Relaxed structures: P42/mnm V8N(100) on P63/m Nb3Se4(10-10)

4 cells of V8N(100) on 3 of Nb3Se4(10-10), with [012] along [0001]; the film is strained by +3.7% and −1.5% in the plane and −0.9% along its normal. The learned potential PET-MAD placed the film on the substrate, for up to three pairs of terminations. DFT then relaxed up to 6 Å on each side of the interface, with the rest of the substrate held and the rest of the film rigid, and the same atoms of each slab alone.

The interface (12 N, 36 Nb, 48 Se and 96 V atoms), relaxed in r2SCAN+rVV10:
192
Lattice="-10.4088 0 0 -3.4696 -10.063 0 0 0 43.2" pbc="T T F"
Nb -11.274 -4.464 7.374
Nb -7.804 -4.464 7.374
Nb -4.335 -4.464 7.374
Se -11.271 -6.939 7.526
Se -7.801 -6.939 7.526
Se -4.332 -6.939 7.526
Se -9.542 -3.061 8.654
Se -6.073 -3.061 8.654
Se -2.603 -3.061 8.654
Nb -9.536 -5.701 9.061
Nb -6.066 -5.701 9.061
Nb -2.596 -5.701 9.061
Se -13.01 -8.035 10.577
Se -9.541 -8.035 10.577
Se -6.071 -8.035 10.577
Se -11.274 -5.017 11.054
Se -7.804 -5.017 11.054
Se -4.335 -5.017 11.054
Se -7.807 -1.09 11.12
Se -4.337 -1.09 11.12
Se -0.868 -1.09 11.12
Nb -9.542 -2.968 11.475
Nb -6.073 -2.968 11.475
Nb -2.603 -2.968 11.475
Nb -11.275 -8.666 12.386
Nb -7.805 -8.666 12.386
Nb -4.335 -8.666 12.386
Nb -9.541 -6.411 12.613
Nb -6.072 -6.411 12.613
Nb -2.602 -6.411 12.613
Nb -7.807 -2.046 13.541
Nb -4.337 -2.046 13.541
Nb -0.867 -2.046 13.541
Se -9.541 -3.927 13.899
Se -6.072 -3.927 13.899
Se -2.602 -3.927 13.899
Se -9.541 0 13.953
Se -6.072 0 13.953
Se -2.602 0 13.953
Se -11.276 -7.041 14.422
Se -7.807 -7.041 14.422
Se -4.337 -7.041 14.422
Nb -11.276 -9.397 15.93
Nb -7.807 -9.397 15.93
Nb -4.337 -9.397 15.93
Se -7.807 -1.917 16.335
Se -4.337 -1.917 16.335
Se -0.867 -1.917 16.335
Se -13.011 -8.146 17.38
Se -9.541 -8.146 17.38
Se -6.072 -8.146 17.38
Nb -9.541 -0.666 17.785
Nb -6.072 -0.666 17.785
Nb -2.602 -0.666 17.785
Se -6.077 -3.103 19.229
Se -2.596 -3.101 19.235
Se -9.56 -3.092 19.253
Se -7.825 0 19.738
Se -4.303 -0.008 19.709
Se -0.886 -0.011 19.734
Se -4.325 -6.154 19.878
Se -7.815 -6.14 19.896
Se -11.28 -6.197 19.978
Nb -13.065 -8.065 20.246
Nb -9.51 -8.039 20.201
Nb -6.06 -8.011 20.196
Nb -4.348 -3.699 21.036
Nb -11.284 -3.704 21.055
Nb -7.811 -3.639 21.081
Nb -2.608 -1.462 21.237
Nb -9.593 -1.388 21.2
Nb -6.017 -1.392 21.163
Nb -4.495 -7.022 22.342
Nb -11.048 -7.136 22.443
Nb -7.793 -7.093 22.351
Se -9.421 -9.124 22.548
Se -6.085 -9.126 22.616
Se -13.037 -8.918 22.764
Se -6.114 -4.848 22.766
Se -2.572 -5.207 22.93
Se -9.553 -4.93 22.906
Se -7.772 -1.833 22.967
Se -4.367 -2.13 23.087
Se -0.909 -2.128 23.075
V -9.623 -0.929 24.436
V -7.897 -3.729 24.547
V -4.451 -8.613 24.581
V -6.255 -6.282 24.701
V -9.537 -8.473 24.903
V -6.962 -8.526 24.887
V -11.309 -5.95 24.923
V -2.609 -3.478 24.854
V -8.78 -6.134 24.956
V -10.386 -3.494 24.971
V -1.749 -0.903 25.03
V -12.09 -8.471 25.111
V -3.465 -6.036 25.132
V -5.154 -3.591 25.13
V -6.869 -0.949 25.172
V -4.298 -0.88 25.17
N -6.905 -2.875 25.913
N -8.622 -0.307 25.914
N -3.413 -7.865 25.973
N -5.162 -5.397 25.983
V -3.341 -9.689 26.91
V -9.492 -4.733 26.94
V -6.845 -4.697 26.928
V -8.588 -2.163 26.854
V -0.802 -2.174 26.923
V -6.007 -9.717 26.993
V -7.778 -7.245 26.988
V -5.085 -7.199 26.965
V -1.613 -4.662 27.017
V -3.35 -2.152 27.042
V -8.546 -9.696 27.106
V -10.304 -7.192 27.061
V -11.005 -9.601 27.306
V -12.729 -7.069 27.332
V -4.066 -4.574 27.325
V -5.816 -2.081 27.306
V -6.667 -8.343 28.916
V -8.416 -5.826 28.903
V -10.153 -3.316 28.887
V -1.447 -0.813 28.909
V -4.218 -8.461 29.184
V -5.964 -5.937 29.186
V -7.702 -3.427 29.162
V -9.424 -0.917 29.165
V -12.106 -8.505 29.267
V -9.42 -8.428 29.294
V -3.427 -5.975 29.282
V -11.158 -5.907 29.297
V -5.173 -3.471 29.268
V -2.482 -3.391 29.291
V -6.922 -0.959 29.268
V -4.222 -0.887 29.314
N -7.77 -9.127 30.259
N -9.505 -6.611 30.259
N -11.24 -4.096 30.259
N -2.566 -1.58 30.259
V -6.121 -9.837 31.217
V -3.442 -9.773 31.242
V -7.856 -7.322 31.217
V -5.177 -7.257 31.242
V -9.591 -4.806 31.217
V -6.912 -4.742 31.242
V -0.917 -2.29 31.217
V -8.647 -2.226 31.242
V -11.325 -9.806 31.359
V -2.651 -7.29 31.359
V -4.386 -4.775 31.359
V -6.121 -2.259 31.359
V -8.886 -9.923 31.587
V -10.62 -7.407 31.587
V -1.946 -4.891 31.587
V -3.681 -2.375 31.587
V -4.483 -8.625 33.211
V -6.218 -6.11 33.211
V -7.953 -3.594 33.211
V -9.688 -1.078 33.211
V -6.984 -8.548 33.418
V -8.719 -6.032 33.418
V -10.454 -3.517 33.418
V -1.78 -1.001 33.418
V -9.551 -8.529 33.508
V -11.285 -6.013 33.508
V -2.611 -3.497 33.508
V -4.346 -0.982 33.508
V -12.187 -8.571 33.632
V -3.513 -6.055 33.632
V -5.248 -3.539 33.632
V -6.982 -1.024 33.632
N -3.413 -7.855 34.702
N -5.148 -5.34 34.702
N -6.883 -2.824 34.702
N -8.618 -0.308 34.702
V -3.514 -9.791 35.272
V -5.249 -7.275 35.272
V -6.984 -4.76 35.272
V -8.719 -2.244 35.272
V -6.095 -9.783 35.419
V -7.83 -7.267 35.419
V -9.565 -4.752 35.419
V -0.891 -2.236 35.419
V -8.58 -9.714 35.482
V -10.315 -7.198 35.482
V -1.641 -4.682 35.482
V -3.376 -2.166 35.482
V -10.884 -9.513 35.888
V -12.619 -6.997 35.888
V -3.945 -4.482 35.888
V -5.679 -1.966 35.888

The strained slab of P42/mnm V8N(100) alone (12 N and 96 V atoms), relaxed in r2SCAN+rVV10:
108
Lattice="-10.4088 0 0 -3.4696 -10.063 0 0 0 25.6" pbc="T T F"
V -4.57 -8.627 7.121
V -6.305 -6.111 7.121
V -8.04 -3.595 7.121
V -9.774 -1.08 7.121
V -6.94 -8.478 7.584
V -9.441 -8.447 7.564
V -8.675 -5.962 7.584
V -11.176 -5.931 7.564
V -10.409 -3.446 7.584
V -2.502 -3.415 7.564
V -4.237 -0.9 7.564
V -1.736 -0.931 7.584
V -12.017 -8.43 7.732
V -3.343 -5.914 7.732
V -5.078 -3.398 7.732
V -6.813 -0.882 7.732
N -3.44 -7.849 8.394
N -5.175 -5.334 8.394
N -6.91 -2.818 8.394
N -8.644 -0.302 8.394
V -3.348 -9.652 9.444
V -5.083 -7.137 9.444
V -6.818 -4.621 9.444
V -8.553 -2.105 9.444
V -6 -9.692 9.539
V -7.734 -7.176 9.539
V -9.469 -4.66 9.539
V -0.795 -2.145 9.539
V -8.551 -9.67 9.613
V -10.286 -7.154 9.613
V -1.612 -4.638 9.613
V -3.347 -2.123 9.613
V -11.033 -9.587 9.84
V -12.768 -7.071 9.84
V -4.094 -4.555 9.84
V -5.829 -2.04 9.84
V -6.67 -8.308 11.454
V -8.405 -5.792 11.454
V -10.139 -3.276 11.454
V -1.465 -0.761 11.454
V -4.217 -8.417 11.713
V -5.952 -5.901 11.713
V -7.687 -3.385 11.713
V -9.422 -0.869 11.713
V -12.114 -8.461 11.807
V -9.429 -8.389 11.85
V -11.164 -5.873 11.85
V -3.44 -5.946 11.807
V -5.175 -3.43 11.807
V -2.49 -3.357 11.85
V -6.91 -0.914 11.807
V -4.225 -0.841 11.85
N -7.77 -9.087 12.805
N -9.505 -6.571 12.805
N -11.24 -4.056 12.805
N -2.566 -1.54 12.805
V -6.121 -9.797 13.764
V -3.442 -9.733 13.789
V -7.856 -7.282 13.764
V -5.177 -7.217 13.789
V -9.591 -4.766 13.764
V -6.912 -4.702 13.789
V -0.917 -2.25 13.764
V -8.647 -2.186 13.789
V -11.325 -9.766 13.905
V -2.651 -7.251 13.905
V -4.386 -4.735 13.905
V -6.121 -2.219 13.905
V -8.886 -9.883 14.134
V -10.62 -7.367 14.134
V -1.946 -4.851 14.134
V -3.681 -2.336 14.134
V -4.483 -8.585 15.757
V -6.218 -6.07 15.757
V -7.953 -3.554 15.757
V -9.688 -1.038 15.757
V -6.984 -8.508 15.964
V -8.719 -5.993 15.964
V -10.454 -3.477 15.964
V -1.78 -0.961 15.964
V -9.551 -8.489 16.054
V -11.285 -5.973 16.054
V -2.611 -3.458 16.054
V -4.346 -0.942 16.054
V -12.187 -8.531 16.178
V -3.513 -6.015 16.178
V -5.248 -3.499 16.178
V -6.982 -0.984 16.178
N -3.413 -7.816 17.249
N -5.148 -5.3 17.249
N -6.883 -2.784 17.249
N -8.618 -0.268 17.249
V -3.514 -9.751 17.819
V -5.249 -7.235 17.819
V -6.984 -4.72 17.819
V -8.719 -2.204 17.819
V -8.58 -9.674 18.028
V -6.095 -9.743 17.965
V -10.315 -7.158 18.028
V -7.83 -7.228 17.965
V -9.565 -4.712 17.965
V -1.641 -4.642 18.028
V -0.891 -2.196 17.965
V -3.376 -2.126 18.028
V -10.884 -9.473 18.434
V -12.619 -6.958 18.434
V -3.945 -4.442 18.434
V -5.679 -1.926 18.434

The interface (12 N, 36 Nb, 48 Se and 96 V atoms), relaxed in r2SCAN+rVV10:
192
Lattice="-10.4088 0 0 -3.4696 -10.063 0 0 0 43.2" pbc="T T F"
Se -13.009 -8.203 7.237
Se -9.539 -8.203 7.237
Se -6.07 -8.203 7.237
Se -11.273 -5.091 7.561
Se -7.804 -5.091 7.561
Se -4.334 -5.091 7.561
Se -7.804 -1.363 7.76
Se -4.335 -1.363 7.76
Se -0.865 -1.363 7.76
Nb -9.538 -3.203 8.314
Nb -6.068 -3.203 8.314
Nb -2.599 -3.203 8.314
Nb -11.275 -8.818 9.028
Nb -7.805 -8.818 9.028
Nb -4.336 -8.818 9.028
Nb -9.543 -6.487 9.166
Nb -6.073 -6.487 9.166
Nb -2.603 -6.487 9.166
Nb -7.806 -2.141 10.284
Nb -4.336 -2.141 10.284
Nb -0.866 -2.141 10.284
Se -9.54 -0.082 10.61
Se -6.07 -0.082 10.61
Se -2.601 -0.082 10.61
Se -9.54 -4.046 10.696
Se -6.07 -4.046 10.696
Se -2.601 -4.046 10.696
Se -11.277 -7.118 10.983
Se -7.807 -7.118 10.983
Se -4.338 -7.118 10.983
Nb -11.276 -9.397 12.585
Nb -7.807 -9.397 12.585
Nb -4.337 -9.397 12.585
Se -7.807 -1.917 12.99
Se -4.337 -1.917 12.99
Se -0.867 -1.917 12.99
Se -13.011 -8.146 14.035
Se -9.541 -8.146 14.035
Se -6.072 -8.146 14.035
Nb -9.541 -0.666 14.44
Nb -6.072 -0.666 14.44
Nb -2.602 -0.666 14.44
Se -9.541 -3.022 15.948
Se -6.072 -3.022 15.948
Se -2.602 -3.022 15.948
Se -7.807 0 16.418
Se -4.337 0 16.418
Se -0.867 0 16.418
Se -11.276 -6.136 16.471
Se -7.807 -6.136 16.471
Se -4.337 -6.136 16.471
Nb -13.011 -8.017 16.829
Nb -9.541 -8.017 16.829
Nb -6.072 -8.017 16.829
Nb -11.276 -3.652 17.757
Nb -7.807 -3.652 17.757
Nb -4.337 -3.652 17.757
Nb -9.552 -1.389 17.998
Nb -6.071 -1.377 17.989
Nb -2.598 -1.38 17.983
Nb -11.275 -7.104 18.893
Nb -7.771 -7.092 18.901
Nb -4.344 -7.101 18.885
Se -13.011 -8.975 19.255
Se -9.52 -8.954 19.279
Se -6.063 -8.979 19.266
Se -2.611 -5.057 19.275
Se -6.075 -5.007 19.344
Se -9.511 -5.037 19.361
Se -7.796 -2 19.808
Se -4.34 -1.995 19.806
Se -0.888 -2.021 19.805
Nb -11.365 -4.388 21.234
Nb -4.242 -4.305 21.207
Nb -7.758 -4.26 21.363
Se -11.298 -7.069 21.618
Se -4.278 -7.01 21.614
Se -7.644 -6.894 21.74
Se -9.663 -3.074 22.73
Se -2.579 -3.063 22.909
Nb -9.585 -5.818 22.972
Nb -2.579 -5.757 23.033
Nb -5.791 -5.516 23.023
Se -6.209 -2.873 23.172
V -8.374 -4.103 24.645
V -5.198 -9.138 24.656
V -10.313 -1.618 24.664
V -6.999 -6.651 24.799
V -11.034 -4.068 24.868
V -2.37 -1.494 25.007
V -10.085 -8.892 25.114
V -3.249 -4.13 25.135
V -4.912 -1.453 25.054
V -7.551 -9.095 25.162
V -11.745 -6.534 25.215
V -12.712 -9.002 25.285
V -4.132 -6.528 25.251
V -7.428 -1.461 25.275
V -9.268 -6.451 25.397
V -5.789 -4.097 25.395
N -4.079 -8.417 26
N -9.221 -0.846 25.974
N -7.513 -3.348 26.135
N -5.854 -5.936 26.18
V -1.421 -2.735 27.003
V -9.185 -2.643 26.998
V -0.525 -0.169 26.993
V -5.703 -7.745 27.071
V -10.142 -5.171 27.145
V -3.946 -2.699 27.15
V -3.147 -0.221 27.081
V -8.358 -7.789 27.177
V -10.924 -7.747 27.225
V -7.433 -5.15 27.155
V -2.252 -5.212 27.191
V -5.691 -0.179 27.168
V -2.995 -7.643 27.432
V -8.181 -0.082 27.425
V -4.683 -5.145 27.526
V -6.387 -2.553 27.483
V -10.774 -3.835 29.024
V -2.091 -1.343 29.013
V -7.286 -8.893 29.05
V -9.025 -6.356 29.057
V -4.836 -9.012 29.305
V -6.577 -6.486 29.348
V -8.332 -3.938 29.326
V -10.053 -1.437 29.28
V -12.725 -9.039 29.395
V -10.045 -8.958 29.436
V -4.048 -6.543 29.425
V -11.785 -6.446 29.435
V -5.8 -3.992 29.423
V -3.105 -3.93 29.428
V -7.532 -1.462 29.402
V -4.83 -1.406 29.439
N -8.391 -9.659 30.395
N -10.126 -7.144 30.395
N -11.861 -4.628 30.395
N -3.187 -2.112 30.395
V -8.477 -7.854 31.354
V -5.798 -7.79 31.378
V -10.212 -5.338 31.354
V -7.533 -5.274 31.378
V -9.268 -2.758 31.378
V -1.538 -2.822 31.354
V -3.272 -0.307 31.354
V -0.594 -0.242 31.378
V -3.272 -7.823 31.495
V -5.007 -5.307 31.495
V -6.741 -2.791 31.495
V -8.476 -0.276 31.495
V -11.241 -7.939 31.723
V -2.567 -5.424 31.723
V -4.302 -2.908 31.723
V -6.037 -0.392 31.723
V -5.104 -9.158 33.347
V -6.839 -6.642 33.347
V -8.574 -4.126 33.347
V -10.308 -1.611 33.347
V -10.171 -9.061 33.644
V -7.605 -9.081 33.554
V -9.34 -6.565 33.554
V -11.906 -6.545 33.644
V -11.075 -4.049 33.554
V -3.232 -4.03 33.644
V -4.967 -1.514 33.644
V -2.401 -1.533 33.554
V -12.808 -9.103 33.768
V -4.134 -6.587 33.768
V -5.869 -4.072 33.768
V -7.603 -1.556 33.768
N -4.034 -8.388 34.838
N -5.769 -5.872 34.838
N -7.504 -3.356 34.838
N -9.239 -0.84 34.838
V -5.87 -7.808 35.408
V -7.605 -5.292 35.408
V -9.339 -2.776 35.408
V -0.665 -0.26 35.408
V -8.451 -7.8 35.555
V -10.936 -7.73 35.618
V -10.186 -5.284 35.555
V -2.262 -5.214 35.618
V -1.512 -2.768 35.555
V -3.996 -2.699 35.618
V -3.247 -0.253 35.555
V -5.731 -0.183 35.618
V -11.505 -10.045 36.024
V -2.831 -7.53 36.024
V -4.566 -5.014 36.024
V -6.3 -2.498 36.024

The interface (12 N, 36 Nb, 48 Se and 96 V atoms), relaxed in r2SCAN+rVV10:
192
Lattice="-10.4088 0 0 -3.4696 -10.063 0 0 0 43.2" pbc="T T F"
Se -13.009 -8.203 7.092
Se -9.539 -8.203 7.092
Se -6.07 -8.203 7.092
Se -11.273 -5.091 7.415
Se -7.804 -5.091 7.415
Se -4.334 -5.091 7.415
Se -7.804 -1.363 7.614
Se -4.335 -1.363 7.614
Se -0.865 -1.363 7.614
Nb -9.538 -3.203 8.169
Nb -6.068 -3.203 8.169
Nb -2.599 -3.203 8.169
Nb -11.275 -8.818 8.882
Nb -7.805 -8.818 8.882
Nb -4.336 -8.818 8.882
Nb -9.543 -6.487 9.021
Nb -6.073 -6.487 9.021
Nb -2.603 -6.487 9.021
Nb -7.806 -2.141 10.138
Nb -4.336 -2.141 10.138
Nb -0.866 -2.141 10.138
Se -9.54 -0.082 10.464
Se -6.07 -0.082 10.464
Se -2.601 -0.082 10.464
Se -9.54 -4.046 10.551
Se -6.07 -4.046 10.551
Se -2.601 -4.046 10.551
Se -11.277 -7.118 10.838
Se -7.807 -7.118 10.838
Se -4.338 -7.118 10.838
Nb -11.276 -9.397 12.44
Nb -7.807 -9.397 12.44
Nb -4.337 -9.397 12.44
Se -7.807 -1.917 12.844
Se -4.337 -1.917 12.844
Se -0.867 -1.917 12.844
Se -13.011 -8.146 13.89
Se -9.541 -8.146 13.89
Se -6.072 -8.146 13.89
Nb -9.541 -0.666 14.295
Nb -6.072 -0.666 14.295
Nb -2.602 -0.666 14.295
Se -9.541 -3.022 15.803
Se -6.072 -3.022 15.803
Se -2.602 -3.022 15.803
Se -11.276 -6.136 16.326
Se -7.807 -6.136 16.326
Se -4.337 -6.136 16.326
Se -7.807 0 16.272
Se -4.337 0 16.272
Se -0.867 0 16.272
Nb -13.011 -8.017 16.684
Nb -9.541 -8.017 16.684
Nb -6.072 -8.017 16.684
Nb -11.276 -3.652 17.611
Nb -7.807 -3.652 17.611
Nb -4.337 -3.652 17.611
Nb -9.566 -1.404 17.849
Nb -6.055 -1.375 17.815
Nb -2.596 -1.39 17.822
Nb -11.322 -7.121 18.745
Nb -7.807 -7.09 18.742
Nb -4.356 -7.099 18.749
Se -13.058 -9 19.096
Se -6.095 -8.96 19.142
Se -9.541 -8.948 19.142
Se -2.615 -5.055 19.179
Se -6.079 -5.027 19.182
Se -9.503 -5.055 19.283
Se -7.768 -1.967 19.632
Se -4.319 -1.993 19.631
Se -0.917 -2.037 19.649
Nb -4.331 -4.289 21.068
Nb -11.344 -4.622 21.166
Nb -7.557 -4.166 21.181
Se -11.533 -7.187 21.42
Se -4.452 -6.915 21.557
Se -7.841 -6.691 21.938
Se -9.658 -2.922 22.262
Se -5.757 -2.729 22.694
Se -2.571 -3.304 22.823
Nb -2.699 -5.925 23.161
Nb -5.777 -5.309 23.292
Nb -10.402 -7.005 23.638
V -8.414 -4.909 23.662
V -4.926 -7.877 23.788
V -3.88 -9.903 23.89
V -10.824 -4.482 23.908
V -7.896 -2.609 23.875
V -6.467 -10.021 24.117
V -0.783 -2.009 24.091
V -7.664 -7.556 24.217
V -5.834 -3.41 25.347
V -12.751 -8.349 25.351
V -3.137 -3.614 25.375
V -4.048 -6.024 25.46
V -7.511 -0.785 25.518
V -10.108 -8.488 25.845
V -11.927 -6.05 25.827
V -4.999 -1.077 25.814
V -9.359 -6.048 25.884
V -6.703 -6.018 25.909
V -2.363 -1.046 25.932
V -8.499 -3.452 26.004
V -7.569 -8.755 26.106
V -4.971 -8.595 26.087
V -11.13 -3.51 26.076
V -10.093 -0.878 26.07
N -6.793 -4.143 26.818
N -3.221 -9.102 26.91
N -5.063 -6.704 26.905
N -8.453 -1.631 26.93
V -5.168 -4.848 27.821
V -2.497 -4.781 27.811
V -6.804 -2.338 27.824
V -4.206 -2.327 27.794
V -12.053 -9.835 27.894
V -9.416 -9.845 27.86
V -11.121 -7.293 27.88
V -3.385 -7.335 27.871
V -6.869 -9.89 28
V -8.593 -7.349 28.024
V -10.334 -4.837 28.027
V -1.665 -2.307 27.994
V -7.87 -4.935 28.228
V -4.378 -9.943 28.271
V -6.157 -7.446 28.282
V -9.61 -2.392 28.286
V -10.482 -8.697 29.821
V -12.217 -6.181 29.821
V -3.543 -3.665 29.821
V -5.278 -1.15 29.821
V -12.923 -8.575 30.107
V -4.249 -6.059 30.107
V -5.984 -3.543 30.107
V -7.719 -1.028 30.107
V -7.732 -8.625 30.223
V -5.055 -8.557 30.199
V -9.466 -6.109 30.223
V -6.79 -6.041 30.199
V -11.201 -3.593 30.223
V -8.525 -3.525 30.199
V -2.527 -1.077 30.223
V -10.259 -1.01 30.199
N -9.382 -7.915 31.181
N -11.117 -5.399 31.181
N -2.443 -2.884 31.181
N -4.178 -0.368 31.181
V -11.997 -9.795 32.15
V -9.305 -9.725 32.123
V -3.323 -7.28 32.15
V -11.04 -7.209 32.123
V -5.058 -4.764 32.15
V -2.366 -4.693 32.123
V -6.793 -2.248 32.15
V -4.101 -2.178 32.123
V -4.122 -9.77 32.275
V -5.857 -7.254 32.275
V -7.592 -4.738 32.275
V -9.327 -2.222 32.275
V -6.563 -9.656 32.558
V -8.298 -7.14 32.558
V -10.033 -4.625 32.558
V -1.359 -2.109 32.558
V -12.693 -8.428 34.101
V -4.019 -5.912 34.101
V -5.754 -3.397 34.101
V -7.489 -0.881 34.101
V -10.184 -8.503 34.294
V -11.919 -5.987 34.294
V -3.245 -3.472 34.294
V -4.98 -0.956 34.294
V -7.622 -8.523 34.499
V -4.926 -8.431 34.48
V -9.357 -6.008 34.499
V -6.661 -5.916 34.48
V -11.091 -3.492 34.499
V -8.396 -3.4 34.48
V -2.417 -0.976 34.499
V -10.131 -0.884 34.48
N -3.408 -9.235 35.589
N -5.143 -6.719 35.589
N -6.878 -4.203 35.589
N -8.612 -1.687 35.589
V -11.96 -9.803 36.1
V -9.333 -9.804 36.137
V -11.068 -7.289 36.137
V -3.286 -7.287 36.1
V -5.021 -4.771 36.1
V -2.394 -4.773 36.137
V -6.756 -2.256 36.1
V -4.129 -2.257 36.137

The strained slab of P42/mnm V8N(100) alone (12 N and 96 V atoms), relaxed in r2SCAN+rVV10:
108
Lattice="-10.4088 0 0 -3.4696 -10.063 0 0 0 25.6" pbc="T T F"
V -6.41 -9.547 6.749
V -4.372 -9.415 6.686
V -8.145 -7.031 6.749
V -6.105 -6.897 6.687
V -9.88 -4.516 6.749
V -7.84 -4.381 6.687
V -9.575 -1.866 6.687
V -1.207 -2.001 6.75
V -12.567 -8.334 8.194
V -3.893 -5.818 8.194
V -5.628 -3.303 8.193
V -7.362 -0.787 8.194
V -10.118 -8.426 8.533
V -11.853 -5.91 8.533
V -3.179 -3.395 8.533
V -4.913 -0.879 8.532
V -7.571 -8.45 8.671
V -9.305 -5.934 8.671
V -11.04 -3.419 8.671
V -2.366 -0.903 8.671
V -4.993 -8.384 8.785
V -6.729 -5.868 8.786
V -8.463 -3.352 8.786
V -10.198 -0.837 8.785
N -3.203 -9.004 9.615
N -4.938 -6.488 9.616
N -6.673 -3.972 9.616
N -8.408 -1.457 9.616
V -11.935 -9.722 10.544
V -3.261 -7.207 10.545
V -4.996 -4.691 10.545
V -6.731 -2.175 10.545
V -9.328 -9.694 10.595
V -11.062 -7.178 10.595
V -2.388 -4.662 10.595
V -4.123 -2.147 10.595
V -6.792 -9.726 10.736
V -8.527 -7.21 10.737
V -10.261 -4.694 10.737
V -1.587 -2.179 10.737
V -4.296 -9.807 10.99
V -6.031 -7.291 10.99
V -7.766 -4.776 10.99
V -9.5 -2.26 10.99
V -10.396 -8.562 12.553
V -12.131 -6.046 12.553
V -3.457 -3.531 12.553
V -5.192 -1.015 12.553
V -12.837 -8.44 12.839
V -4.163 -5.925 12.839
V -5.898 -3.409 12.839
V -7.633 -0.893 12.839
V -4.969 -8.422 12.931
V -6.704 -5.906 12.931
V -8.439 -3.391 12.931
V -10.174 -0.875 12.931
V -7.646 -8.49 12.955
V -9.381 -5.974 12.955
V -11.115 -3.458 12.955
V -2.441 -0.943 12.955
N -9.296 -7.78 13.913
N -11.031 -5.265 13.913
N -2.357 -2.749 13.913
N -4.092 -0.233 13.913
V -11.912 -9.661 14.882
V -9.219 -9.59 14.855
V -10.954 -7.074 14.855
V -3.238 -7.145 14.882
V -4.972 -4.629 14.882
V -2.28 -4.559 14.855
V -6.707 -2.114 14.882
V -4.015 -2.043 14.855
V -4.037 -9.635 15.007
V -5.771 -7.119 15.007
V -7.506 -4.603 15.007
V -9.241 -2.088 15.007
V -6.477 -9.521 15.29
V -8.212 -7.006 15.29
V -9.947 -4.49 15.29
V -1.273 -1.974 15.29
V -12.607 -8.293 16.833
V -3.933 -5.778 16.833
V -5.668 -3.262 16.833
V -7.403 -0.746 16.833
V -10.099 -8.368 17.026
V -11.833 -5.853 17.026
V -3.159 -3.337 17.026
V -4.894 -0.821 17.026
V -7.536 -8.388 17.231
V -4.841 -8.297 17.212
V -9.271 -5.873 17.231
V -6.575 -5.781 17.212
V -11.006 -3.357 17.231
V -8.31 -3.265 17.212
V -2.332 -0.841 17.231
V -10.045 -0.75 17.212
N -3.322 -9.1 18.32
N -5.057 -6.584 18.32
N -6.792 -4.068 18.32
N -8.527 -1.553 18.32
V -11.874 -9.668 18.832
V -3.2 -7.152 18.832
V -4.935 -4.637 18.832
V -6.67 -2.121 18.832
V -9.248 -9.67 18.869
V -10.982 -7.154 18.869
V -2.308 -4.638 18.869
V -4.043 -2.123 18.869
